Relaxed surfaces of SrPtH3 (Pm-3m)

Miller indices refer to the conventional cell with roughly a = 3.9 Å. A slab's termination, or an adsorbate's site, needn't be the most stable one. Unless it was free, the lattice is the bulk crystal's, which may come from another functional.

A (110) slab (18 H, 6 Pt and 6 Sr atoms), relaxed in r2SCAN with the first 12 atoms held:
30
Lattice="3.8282 0 0 0 5.4139 0 0 0 31.6416" pbc="T T F"
H 1.914 1.353 13.114
H 1.914 4.06 13.114
H 0 0 14.467
Pt 1.914 0 14.467
Sr 0 2.707 14.467
H 1.914 1.353 15.821
H 1.914 4.06 15.821
Sr 0 0 17.174
H 0 2.707 17.174
Pt 1.914 2.707 17.174
H 1.914 1.353 18.528
H 1.914 4.06 18.528
H 1.914 1.573 7.843
Sr 0 2.989 8.867
H 0 0.289 8.954
Pt 1.914 0.336 9.011
H 1.914 4.454 10.051
H 1.914 1.704 10.46
Sr 0 0.11 11.641
H 0 2.834 11.772
Pt 1.914 2.792 11.819
Pt 1.914 0.085 19.822
H 0 0.127 19.87
Sr 0 2.817 20.001
H 1.914 4.411 21.181
H 1.914 1.747 21.591
Pt 1.914 3.043 22.63
H 0 2.996 22.687
Sr 0 0.282 22.774
H 1.914 4.279 23.798

A (110) slab (18 H, 6 Pt and 6 Sr atoms), relaxed in r2SCAN with the first 10 atoms held:
30
Lattice="3.8282 0 0 0 5.4139 0 0 0 30.2881" pbc="T T F"
Sr 0 0 13.114
H 0 2.707 13.114
Pt 1.914 2.707 13.114
H 1.914 1.353 14.467
H 1.914 4.06 14.467
H 0 0 15.821
Pt 1.914 0 15.821
Sr 0 2.707 15.821
H 1.914 1.353 17.174
H 1.914 4.06 17.174
Sr 0 0 7.569
H 0 2.707 7.702
Pt 1.914 2.707 7.864
H 1.914 1.257 9.09
H 1.914 4.157 9.09
H 0 0 10.394
Pt 1.914 0 10.394
Sr 0 2.707 10.361
H 1.914 1.306 11.717
H 1.914 4.108 11.717
Pt 1.914 2.707 18.488
Sr 0 0 18.557
H 0 2.707 18.567
H 1.914 1.256 20.009
H 1.914 4.158 20.009
H 0 0 21.219
Pt 1.914 0 21.223
Sr 0 2.707 21.421
H 1.914 1.234 22.386
H 1.914 4.18 22.386

A (211) slab (21 H, 7 Pt and 7 Sr atoms), relaxed in r2SCAN with the first 13 atoms held:
35
Lattice="5.4139 0 0 0 6.6306 0 0 0 26.3399" pbc="T T F"
Pt 0 1.105 11.607
Sr 0 4.42 11.607
H 2.707 4.42 11.607
H 1.353 0 12.389
H 4.06 0 12.389
H 0 2.21 13.17
Sr 2.707 2.21 13.17
Pt 2.707 5.525 13.17
H 1.353 4.42 13.951
H 4.06 4.42 13.951
Sr 0 0 14.733
H 2.707 0 14.733
Pt 0 3.315 14.733
H 1.063 0.239 7.761
Sr 5.404 2.497 8.452
Pt 0.063 5.835 8.615
H 2.737 2.427 8.701
H 4.362 4.741 9.204
H 1.478 4.397 9.404
Sr 2.717 6.63 9.874
Pt 2.655 3.339 10.124
H 5.351 0.152 10.154
H 3.911 2.341 10.797
H 1.208 2.159 10.894
H 1.208 2.262 15.446
H 3.911 2.079 15.543
Pt 2.655 1.081 16.216
H 5.351 4.269 16.186
Sr 2.717 4.421 16.466
H 1.478 0.024 16.936
H 4.362 6.31 17.135
H 2.737 1.993 17.638
Pt 0.063 5.216 17.725
Sr 5.404 1.923 17.888
H 1.063 4.181 18.579

A (100) slab (24 H, 8 Pt and 8 Sr atoms), relaxed in r2SCAN with the first 14 atoms held:
40
Lattice="5.4139 0 0 0 5.4139 0 0 0 30.7127" pbc="T T F"
Sr 0 0 13.442
H 2.707 0 13.442
H 0 2.707 13.442
Sr 2.707 2.707 13.442
Pt 2.707 0 15.356
H 1.353 1.353 15.356
H 4.06 1.353 15.356
Pt 0 2.707 15.356
H 1.353 4.06 15.356
H 4.06 4.06 15.356
Sr 0 0 17.27
H 2.707 0 17.27
H 0 2.707 17.27
Sr 2.707 2.707 17.27
H 3.876 1.169 7.875
H 1.538 4.245 7.875
Pt 2.707 0 8.013
Sr 0 0 9.533
Sr 2.707 2.707 9.533
H 0 2.707 9.802
H 2.707 0 9.887
Pt 0 2.707 11.526
Pt 2.707 0 11.629
H 1.482 1.224 11.573
H 4.185 1.478 11.57
H 1.229 3.936 11.57
H 3.931 4.189 11.573
H 1.478 1.229 19.143
H 4.189 1.482 19.139
Pt 0 2.707 19.084
H 1.224 3.931 19.139
H 3.936 4.185 19.143
Pt 2.707 0 19.186
H 0 2.707 20.826
H 2.707 0 20.911
Sr 0 0 21.18
Sr 2.707 2.707 21.18
Pt 0 2.707 22.7
H 1.169 1.538 22.838
H 4.245 3.876 22.838

A (210) slab (36 H, 12 Pt and 12 Sr atoms), relaxed in r2SCAN with the first 26 atoms held:
60
Lattice="7.6563 0 0 0 8.56 0 0 0 25.6721" pbc="T T F"
H 1.914 0 11.124
H 5.742 0 11.124
H 0 4.28 11.124
Pt 1.914 4.28 11.124
H 3.828 4.28 11.124
Pt 5.742 4.28 11.124
H 1.914 2.568 11.98
H 5.742 2.568 11.98
Sr 0 6.848 11.98
Sr 3.828 6.848 11.98
H 0 0.856 12.836
Pt 1.914 0.856 12.836
H 3.828 0.856 12.836
Pt 5.742 0.856 12.836
H 1.914 5.136 12.836
H 5.742 5.136 12.836
Sr 0 3.424 13.692
Sr 3.828 3.424 13.692
H 1.914 7.704 13.692
H 5.742 7.704 13.692
H 1.914 1.712 14.548
H 5.742 1.712 14.548
H 0 5.992 14.548
Pt 1.914 5.992 14.548
H 3.828 5.992 14.548
Pt 5.742 5.992 14.548
H 4.092 2.984 7.878
H 7.393 2.987 7.877
Pt 5.742 3.035 7.985
H 1.914 6.933 7.99
Sr 3.86 5.356 8.526
Sr 7.625 5.357 8.526
H 5.743 0.465 8.561
H 1.914 0.702 8.765
H 7.442 7.703 9.449
H 1.914 3.677 9.539
H 4.042 7.703 9.451
Pt 5.742 7.662 9.51
Pt 1.914 7.751 9.495
Sr 3.864 1.714 10.064
Sr 7.622 1.714 10.064
H 1.914 6.218 10.239
H 5.742 6.077 10.254
H 5.742 4.054 15.433
H 1.914 4.195 15.418
Sr 0.035 8.558 15.608
Sr 3.793 8.558 15.608
H 5.742 6.595 16.133
Pt 5.742 2.521 16.177
H 0.214 2.569 16.221
Pt 1.914 2.61 16.162
H 3.614 2.569 16.223
H 5.742 1.01 16.907
H 1.915 1.247 17.112
Sr 0.031 4.916 17.146
Sr 3.797 4.915 17.146
H 5.742 3.339 17.682
Pt 1.914 7.237 17.687
H 0.263 7.288 17.794
H 3.565 7.285 17.795
